Relaxed structures from a DFT study of B on Ga's site at the I2 stacking fault on (0001) in GaN (P63mc)

They can include metastable forms and reference structures, such as a clean host or a free molecule. Learned potentials proposed many of the starting structures, and made any amorphous part.

A guest at one site (BGa119N120), relaxed in r2SCAN:
240
Lattice="9.551 -5.5143 0 0 11.0286 0 -1.5918 -0.9191 25.9299" pbc="T T T"
N 4.775 -2.754 1.938
N 7.961 -2.758 1.938
N -0.003 -0.001 1.939
N 3.183 0.019 1.893
N 6.369 -0.001 1.939
N 1.608 2.748 1.893
N 4.759 2.748 1.893
N 7.956 2.756 1.938
N 0.002 5.513 1.938
N 3.183 5.517 1.939
N 6.364 5.513 1.938
N 1.591 8.275 1.938
Ga 6.367 -3.676 2.579
Ga 1.599 -0.911 2.563
Ga 4.768 -0.911 2.563
Ga 7.96 -0.92 2.579
Ga 0.01 1.841 2.563
Ga 3.183 1.838 2.574
Ga 6.357 1.841 2.563
Ga 1.595 4.585 2.563
Ga 4.772 4.585 2.563
Ga 7.957 4.595 2.579
Ga -0.001 7.353 2.579
Ga 3.183 7.354 2.579
N 6.367 -3.676 4.531
N 1.596 -0.916 4.521
N 4.771 -0.916 4.521
N 7.958 -0.918 4.532
N 0.004 1.841 4.521
N 3.183 1.838 4.526
N 6.362 1.841 4.521
N 1.591 4.591 4.521
N 4.775 4.59 4.521
N 7.959 4.596 4.532
N -0.001 7.353 4.531
N 3.183 7.352 4.532
Ga 4.775 -2.754 5.169
Ga 7.961 -2.758 5.169
Ga 0.002 0.002 5.166
Ga 3.183 0.001 5.172
Ga 6.364 0.002 5.166
Ga 1.592 2.757 5.172
Ga 4.774 2.757 5.172
Ga 7.956 2.756 5.169
Ga 0.002 5.513 5.169
Ga 3.183 5.511 5.166
Ga 6.365 5.513 5.169
Ga 1.592 8.274 5.169
N 4.775 -2.756 7.124
N 7.96 -2.758 7.124
N 0 0.001 7.122
N 3.183 0.001 7.125
N 6.366 0.001 7.122
N 1.592 2.757 7.125
N 4.775 2.757 7.125
N 7.957 2.756 7.124
N 0.001 5.514 7.124
N 3.183 5.514 7.122
N 6.365 5.514 7.124
N 1.591 8.273 7.124
Ga 6.367 -3.676 7.767
Ga 1.591 -0.918 7.768
Ga 4.776 -0.918 7.768
Ga 7.959 -0.919 7.766
Ga 0 1.838 7.768
Ga 3.183 1.839 7.769
Ga 6.366 1.838 7.768
Ga 1.592 4.596 7.768
Ga 4.774 4.596 7.768
Ga 7.958 4.595 7.766
Ga -0.001 7.353 7.767
Ga 3.183 7.353 7.766
N 6.367 -3.676 9.722
N 1.591 -0.919 9.723
N 4.776 -0.919 9.723
N 7.959 -0.919 9.722
N -0.001 1.838 9.723
N 3.183 1.839 9.724
N 6.366 1.838 9.723
N 1.592 4.596 9.723
N 4.774 4.596 9.723
N 7.958 4.595 9.721
N -0.001 7.353 9.722
N 3.183 7.353 9.722
Ga 4.776 -2.757 10.364
Ga 7.958 -2.757 10.364
Ga -0.001 0 10.363
Ga 3.183 0 10.364
Ga 6.368 0 10.365
Ga 1.591 2.758 10.364
Ga 4.775 2.758 10.366
Ga 7.958 2.757 10.364
Ga -0.001 5.515 10.364
Ga 3.183 5.516 10.365
Ga 6.367 5.514 10.364
Ga 1.591 8.272 10.364
N 4.776 -2.757 12.322
N 7.959 -2.757 12.322
N -0.001 0 12.32
N 3.184 0 12.32
N 6.368 -0.001 12.322
N 1.591 2.758 12.32
N 4.775 2.757 12.323
N 7.958 2.757 12.322
N 0 5.516 12.322
N 3.183 5.516 12.322
N 6.366 5.514 12.322
N 1.591 8.272 12.322
Ga 7.958 -4.596 12.964
Ga 3.184 -1.838 12.965
Ga 6.367 -1.838 12.969
Ga 1.591 0.919 12.962
Ga 4.776 0.918 12.965
Ga 7.959 0.919 12.968
Ga 0 3.678 12.965
Ga 3.183 3.678 12.965
Ga 6.367 3.676 12.969
Ga 1.591 6.434 12.969
Ga 4.775 6.434 12.968
Ga -0.002 9.191 12.964
N 7.958 -4.596 14.92
N 3.185 -1.838 14.92
N 6.367 -1.838 14.927
N 1.591 0.919 14.918
N 4.776 0.918 14.921
N 7.959 0.919 14.925
N 0 3.678 14.92
N 3.182 3.678 14.921
N 6.367 3.676 14.927
N 1.591 6.434 14.927
N 4.775 6.434 14.925
N -0.002 9.19 14.92
Ga 6.368 -3.678 15.571
Ga 1.591 -0.921 15.561
Ga 4.774 -0.918 15.572
Ga 7.961 -0.919 15.571
Ga -0.002 1.839 15.561
Ga 3.185 1.839 15.561
Ga 6.365 1.837 15.571
Ga 1.591 4.594 15.572
Ga 4.773 4.595 15.571
Ga 7.96 4.596 15.572
Ga -0.001 7.355 15.571
Ga 3.184 7.355 15.571
N 6.37 -3.679 17.527
N 1.591 -0.92 17.511
N 4.772 -0.917 17.529
N 7.963 -0.92 17.527
N -0.001 1.839 17.511
N 3.184 1.839 17.511
N 6.363 1.835 17.527
N 1.591 4.591 17.529
N 4.77 4.594 17.527
N 7.962 4.597 17.529
N -0.001 7.357 17.527
N 3.184 7.357 17.527
Ga 1.591 0.919 18.141
Ga 7.969 -4.591 18.174
Ga 3.175 -1.832 18.174
Ga 6.367 -1.838 18.162
Ga 4.765 0.923 18.174
Ga 7.959 0.919 18.167
Ga 0.001 3.666 18.174
Ga 3.182 3.666 18.174
Ga 6.367 3.676 18.162
Ga 1.591 6.433 18.162
Ga 4.775 6.433 18.167
Ga 0.008 9.197 18.174
N 7.982 -4.588 20.134
N 3.165 -1.822 20.134
N 6.368 -1.839 20.113
N 1.591 0.919 20.073
N 4.752 0.927 20.134
N 7.959 0.919 20.123
N 0.005 3.653 20.134
N 3.178 3.652 20.134
N 6.366 3.676 20.113
N 1.591 6.435 20.113
N 4.775 6.433 20.123
N 0.018 9.207 20.134
Ga 6.378 -3.679 20.755
Ga 1.591 -0.864 20.802
Ga 4.777 -0.92 20.752
Ga 7.967 -0.927 20.755
Ga 0.047 1.811 20.802
Ga 3.136 1.811 20.802
Ga 6.356 1.836 20.755
Ga 1.591 4.597 20.752
Ga 4.767 4.587 20.755
Ga 7.957 4.594 20.752
Ga 0.003 7.363 20.756
Ga 3.18 7.363 20.756
N 6.411 -3.692 22.706
N 4.786 -0.925 22.697
N 7.994 -0.949 22.706
N 6.323 1.823 22.706
N 1.591 4.608 22.697
N 4.74 4.565 22.706
N 7.948 4.589 22.697
N 0.008 7.398 22.706
N 3.175 7.398 22.706
N 1.591 -0.654 22.786
N 0.229 1.706 22.785
N 2.954 1.705 22.786
Ga 8.032 -4.612 23.339
Ga 3.161 -1.767 23.339
Ga 6.379 -1.845 23.338
B 1.592 0.919 23.34
Ga 4.702 0.902 23.339
Ga 7.959 0.919 23.333
Ga 0.051 3.621 23.339
Ga 3.132 3.621 23.339
Ga 6.355 3.669 23.338
Ga 1.591 6.447 23.338
Ga 4.775 6.433 23.333
Ga 0.021 9.262 23.339
N 1.591 0.919 25.01
N 7.964 -4.6 25.281
N 3.185 -1.831 25.281
N 6.37 -1.84 25.285
N 4.77 0.915 25.281
N 7.959 0.919 25.281
N 0.006 3.674 25.281
N 3.177 3.674 25.281
N 6.364 3.674 25.285
N 1.591 6.437 25.285
N 4.775 6.433 25.281
N -0.002 9.197 25.281
Ga 3.183 -3.669 25.917
Ga 6.373 -3.679 25.917
Ga 1.591 -0.881 25.852
Ga 4.779 -0.921 25.922
Ga 0.033 1.819 25.852
Ga 3.15 1.819 25.852
Ga 6.361 1.835 25.917
Ga -1.587 4.592 25.917
Ga 1.591 4.6 25.922
Ga 4.769 4.592 25.917
Ga 7.955 4.593 25.922
Ga 0 7.359 25.917

A guest at one site (BGa119N120), relaxed in r2SCAN:
240
Lattice="9.551 -5.5143 0 0 11.0286 0 -1.5918 -0.9191 25.9299" pbc="T T T"
Ga 4.764 -2.75 0
Ga 7.981 -2.828 0.001
B 0 0 0.002
Ga 3.111 0.017 0.001
Ga 1.57 2.686 0.001
Ga 4.787 2.764 0
Ga 8.01 2.812 0.001
Ga 0 5.501 0
Ga 6.44 5.531 0.001
Ga 1.541 8.326 0.001
N 0 0 1.672
N 4.772 -2.755 1.947
N 7.958 -2.764 1.943
N 3.179 0.005 1.943
N 6.367 0 1.943
N 1.593 2.751 1.943
N 4.779 2.759 1.947
N 7.966 2.759 1.943
N 0 5.511 1.947
N 3.184 5.514 1.943
N 6.372 5.519 1.943
N 1.585 8.274 1.943
Ga 1.559 -0.9 2.514
Ga 0 1.8 2.514
Ga 7.992 4.614 2.514
Ga 6.364 -3.674 2.584
Ga 4.77 -0.916 2.579
Ga 7.96 -0.926 2.579
Ga 3.188 1.841 2.584
Ga 6.373 1.842 2.579
Ga 1.592 4.589 2.579
Ga 4.782 4.599 2.579
Ga 0 7.348 2.584
Ga 3.178 7.356 2.579
N 6.365 -3.675 4.531
N 1.576 -0.909 4.485
N 4.773 -0.917 4.53
N 7.959 -0.922 4.53
N 0 1.819 4.485
N 3.186 1.84 4.531
N 6.37 1.84 4.53
N 1.592 4.592 4.53
N 4.778 4.597 4.53
N 7.976 4.605 4.485
N 0 7.35 4.531
N 3.181 7.354 4.53
Ga 4.774 -2.756 5.171
Ga 7.967 -2.765 5.155
Ga 0 0 5.166
Ga 3.173 -0.002 5.155
Ga 6.367 0 5.171
Ga 1.585 2.749 5.155
Ga 4.777 2.758 5.171
Ga 7.963 2.767 5.155
Ga 0 5.513 5.171
Ga 3.184 5.514 5.171
Ga 6.378 5.512 5.155
Ga 1.589 8.282 5.155
N 4.776 -2.757 7.124
N 7.964 -2.76 7.113
N 0 0 7.118
N 3.179 -0.002 7.113
N 6.368 0 7.123
N 1.588 2.755 7.113
N 4.775 2.757 7.124
N 7.959 2.762 7.113
N 0 5.515 7.124
N 3.184 5.514 7.123
N 6.372 5.512 7.113
N 1.592 8.277 7.113
Ga 6.37 -3.678 7.758
Ga 1.591 -0.919 7.764
Ga 4.773 -0.918 7.761
Ga 7.96 -0.921 7.761
Ga 0 1.838 7.764
Ga 3.181 1.837 7.758
Ga 6.37 1.84 7.761
Ga 1.592 4.593 7.761
Ga 4.778 4.596 7.761
Ga 7.96 4.596 7.764
Ga 0 7.356 7.758
Ga 3.182 7.354 7.761
N 6.368 -3.676 9.714
N 1.592 -0.919 9.718
N 4.775 -0.918 9.716
N 7.959 -0.92 9.717
N 0 1.838 9.718
N 3.183 1.838 9.714
N 6.369 1.839 9.716
N 1.592 4.594 9.716
N 4.777 4.596 9.716
N 7.96 4.596 9.718
N 0 7.353 9.714
N 3.183 7.353 9.717
Ga 4.776 -2.757 10.356
Ga 7.959 -2.757 10.359
Ga 0 0 10.36
Ga 3.184 0.001 10.359
Ga 6.367 0 10.357
Ga 1.592 2.757 10.359
Ga 4.776 2.757 10.356
Ga 7.96 2.757 10.359
Ga 0 5.514 10.356
Ga 3.184 5.514 10.357
Ga 6.368 5.515 10.359
Ga 1.592 8.271 10.359
N 4.776 -2.757 12.314
N 7.959 -2.757 12.316
N 0 0 12.317
N 3.184 0 12.316
N 6.367 0 12.315
N 1.592 2.757 12.316
N 4.775 2.757 12.314
N 7.96 2.757 12.316
N 0.001 5.515 12.314
N 3.184 5.514 12.315
N 6.368 5.515 12.316
N 1.592 8.271 12.316
Ga 7.959 -4.595 12.96
Ga 3.184 -1.838 12.96
Ga 6.367 -1.837 12.96
Ga 1.592 0.919 12.96
Ga 4.775 0.919 12.96
Ga 7.959 0.919 12.959
Ga 0 3.677 12.96
Ga 3.184 3.676 12.96
Ga 6.367 3.676 12.959
Ga 1.592 6.433 12.96
Ga 4.775 6.434 12.959
Ga 0 9.19 12.96
N 7.959 -4.594 14.916
N 3.185 -1.839 14.917
N 6.367 -1.837 14.917
N 1.593 0.92 14.917
N 4.775 0.919 14.917
N 7.959 0.918 14.916
N 0 3.677 14.917
N 3.183 3.676 14.917
N 6.367 3.676 14.915
N 1.593 6.433 14.917
N 4.775 6.434 14.916
N 0.001 9.19 14.916
Ga 6.366 -3.676 15.561
Ga 1.593 -0.918 15.561
Ga 4.776 -0.919 15.564
Ga 7.959 -0.919 15.565
Ga 0.001 1.839 15.561
Ga 3.184 1.838 15.565
Ga 6.368 1.837 15.561
Ga 1.592 4.595 15.564
Ga 4.775 4.596 15.561
Ga 7.959 4.595 15.559
Ga 0 7.351 15.561
Ga 3.184 7.352 15.565
N 6.366 -3.676 17.515
N 1.593 -0.918 17.515
N 4.776 -0.919 17.52
N 7.959 -0.919 17.521
N 0.002 1.839 17.515
N 3.184 1.838 17.522
N 6.368 1.837 17.515
N 1.592 4.595 17.52
N 4.775 4.597 17.515
N 7.959 4.595 17.513
N 0 7.351 17.515
N 3.184 7.352 17.521
Ga 7.959 -4.594 18.153
Ga 3.182 -1.836 18.163
Ga 6.367 -1.84 18.163
Ga 1.591 0.918 18.164
Ga 4.778 0.92 18.163
Ga 7.959 0.921 18.164
Ga 0.001 3.674 18.163
Ga 3.185 3.678 18.163
Ga 6.366 3.675 18.153
Ga 1.59 6.434 18.163
Ga 4.777 6.433 18.164
Ga 0.002 9.19 18.153
N 7.959 -4.594 20.103
N 3.18 -1.835 20.119
N 6.367 -1.843 20.119
N 1.589 0.917 20.121
N 4.78 0.921 20.119
N 7.959 0.923 20.121
N 0.001 3.672 20.119
N 3.187 3.679 20.119
N 6.367 3.676 20.103
N 1.587 6.435 20.119
N 4.779 6.431 20.121
N 0.001 9.19 20.103
Ga 7.959 4.595 20.733
Ga 6.376 -3.683 20.766
Ga 1.582 -0.923 20.766
Ga 4.776 -0.919 20.759
Ga 7.959 -0.919 20.754
Ga -0.008 1.832 20.766
Ga 3.184 1.838 20.754
Ga 6.369 1.849 20.766
Ga 1.592 4.595 20.759
Ga 4.786 4.591 20.766
Ga -0.001 7.363 20.766
Ga 3.184 7.352 20.754
N 6.385 -3.692 22.726
N 1.569 -0.926 22.726
N 4.776 -0.919 22.715
N 7.959 -0.92 22.706
N -0.018 1.822 22.726
N 3.185 1.839 22.706
N 6.373 1.862 22.726
N 1.592 4.595 22.715
N 4.799 4.588 22.726
N 7.959 4.595 22.665
N -0.005 7.376 22.726
N 3.183 7.353 22.706
Ga 3.173 -1.835 23.348
Ga 6.371 -1.849 23.348
Ga 1.593 0.92 23.344
Ga 4.784 0.928 23.348
Ga 7.959 0.917 23.344
Ga -0.003 3.665 23.348
Ga 3.195 3.679 23.348
Ga 1.584 6.442 23.348
Ga 4.774 6.434 23.344
Ga 7.959 -4.65 23.394
Ga 6.415 3.704 23.394
Ga -0.047 9.218 23.394
N 6.376 -1.884 25.298
N 3.14 -1.822 25.298
N 1.603 0.926 25.289
N 4.811 0.949 25.298
N 7.959 0.906 25.289
N -0.008 3.631 25.298
N 3.228 3.692 25.298
N 4.765 6.44 25.289
N 1.557 6.464 25.298
N 7.959 -4.86 25.378
N 6.597 3.809 25.378
N -0.23 9.323 25.378
Ga 4.776 -0.919 25.925
Ga 1.592 4.595 25.925
